Relaxed surfaces of LaSnO (P4/nmm)

Miller indices refer to the conventional cell with roughly a = 4.1 Å, c = 8.4 Å. A slab's termination, or an adsorbate's site, needn't be the most stable one. Unless it was free, the lattice is the bulk crystal's, which may come from another functional.

A (102) slab with OH added as an adsorbate (1 H, 12 La, 13 O and 12 Sn atoms), relaxed in RPBE with the first 20 atoms held:
38
Lattice="8.314 0 0 0 11.8847 0 0 0 23.0663" pbc="T T F"
O 3.118 11.074 6.663
O 7.275 11.074 6.663
La 3.118 8.841 7.273
La 7.275 8.841 7.273
La 1.039 0.079 7.418
La 5.196 0.079 7.418
Sn 3.118 3.098 7.441
Sn 7.275 3.098 7.441
Sn 1.039 5.222 7.376
Sn 5.196 5.222 7.376
O 1.039 9.615 7.982
O 5.196 9.615 7.982
O 3.118 8.25 9.541
O 7.275 8.25 9.541
Sn 1.039 2.735 9.96
Sn 5.196 2.735 9.96
La 3.118 5.939 10.187
La 7.275 5.939 10.187
La 1.039 9.106 10.379
La 5.196 9.106 10.379
Sn 3.117 0.254 10.717
Sn 7.276 0.176 10.758
O 1.056 6.847 11.107
O 5.179 6.847 11.107
O 3.118 5.245 12.435
O 7.275 5.418 12.62
Sn 3.12 10.067 13.059
Sn 0.96 0.167 13.203
Sn 5.275 0.172 13.202
La 3.118 3.025 13.219
La 7.275 3.149 13.177
Sn 7.271 9.892 13.173
La 1.16 6.16 13.4
La 5.075 6.16 13.401
O 1.062 3.912 13.935
O 5.173 3.913 13.936
O 3.117 6.802 14.818
H 3.118 7.56 15.423

A (102) slab (12 La, 12 O and 12 Sn atoms), relaxed in RPBE with the first 20 atoms held:
36
Lattice="8.314 0 0 0 11.8847 0 0 0 23.0663" pbc="T T F"
O 3.118 11.074 6.663
O 7.275 11.074 6.663
La 3.118 8.841 7.273
La 7.275 8.841 7.273
La 1.039 0.079 7.418
La 5.196 0.079 7.418
Sn 3.118 3.098 7.441
Sn 7.275 3.098 7.441
Sn 1.039 5.222 7.376
Sn 5.196 5.222 7.376
O 1.039 9.615 7.982
O 5.196 9.615 7.982
O 3.118 8.25 9.541
O 7.275 8.25 9.541
Sn 1.039 2.735 9.96
Sn 5.196 2.735 9.96
La 3.118 5.939 10.187
La 7.275 5.939 10.187
La 1.039 9.106 10.379
La 5.196 9.106 10.379
Sn 3.121 0.132 10.925
Sn 7.271 0.142 10.913
O 1.035 6.818 11.109
O 5.2 6.818 11.109
O 3.118 5.407 12.589
O 7.275 5.405 12.6
La 3.118 3.065 13.173
La 7.274 3.071 13.179
Sn 1.03 0.015 13.336
Sn 5.204 0.016 13.342
La 1.042 6.192 13.315
La 5.193 6.192 13.315
Sn 3.118 9.777 13.261
Sn 7.274 9.763 13.254
O 1.043 3.94 13.919
O 5.192 3.941 13.92
